Relaxed point defects in HfZr4N5 (I4/m)

Each is one defect in a periodic cell, named by the atoms that it adds and removes. Nearby atoms may have rearranged, and its site needn't be the most stable one. Unless it was free, the lattice is the bulk crystal's, which may come from another functional.

One interstitial He atom (HeHf5N25Zr20), relaxed in r2SCAN with the lattice free:
51
Lattice="-3.6369 -3.6255 -6.8749 0.0008 7.2633 -4.5902 7.2505 0.0097 -4.5761" pbc="T T T"
Zr 1.416 2.922 -13.769
N 3.617 3.625 -13.748
N 2.891 -1.479 -11.461
Zr 2.144 0.719 -11.462
N 4.313 1.475 -11.464
Zr -0.736 2.188 -11.467
N 1.473 2.904 -11.461
Hf 3.6 3.625 -11.459
N 0.678 -2.133 -9.16
Zr 2.836 -1.544 -9.227
N -2.165 -0.718 -9.17
N 5.135 -0.739 -9.196
Hf -0.032 -0.002 -9.177
N 2.063 0.738 -9.203
Zr -2.942 1.45 -9.168
Zr 4.372 1.539 -9.226
N -0.746 2.12 -9.179
Zr 1.404 2.914 -9.167
N 3.592 3.635 -9.163
Zr -1.451 4.338 -9.181
Zr 5.796 4.342 -9.168
N 0.702 5.13 -9.175
Zr 2.896 5.791 -9.168
N 5.085 6.537 -9.174
Hf 7.235 7.251 -9.17
He 3.597 0.001 -8.025
N -1.525 -2.918 -6.878
Zr 0.691 -2.206 -6.876
Zr -2.184 -0.726 -6.885
N -0.029 -0.009 -6.88
Zr -0.741 2.198 -6.885
Zr 6.522 2.189 -6.853
N 1.484 2.915 -6.883
Hf 3.617 3.637 -6.871
N -1.52 4.346 -6.893
N 5.746 4.347 -6.875
Zr 0.699 5.056 -6.875
N 2.887 5.759 -6.874
N 2.866 -1.539 -6.844
Zr 5.137 -0.763 -6.818
Zr 2.071 0.763 -6.814
N 4.341 1.536 -6.843
Hf -0.02 -0.011 -4.585
N 2.13 0.703 -4.582
Zr 4.327 1.446 -4.579
N -0.731 2.122 -4.573
Zr 1.409 2.906 -4.581
N 3.6 3.624 -4.587
N 0.72 5.12 -4.583
N -0.004 -0.009 -2.3
Zr 2.17 0.703 -2.303
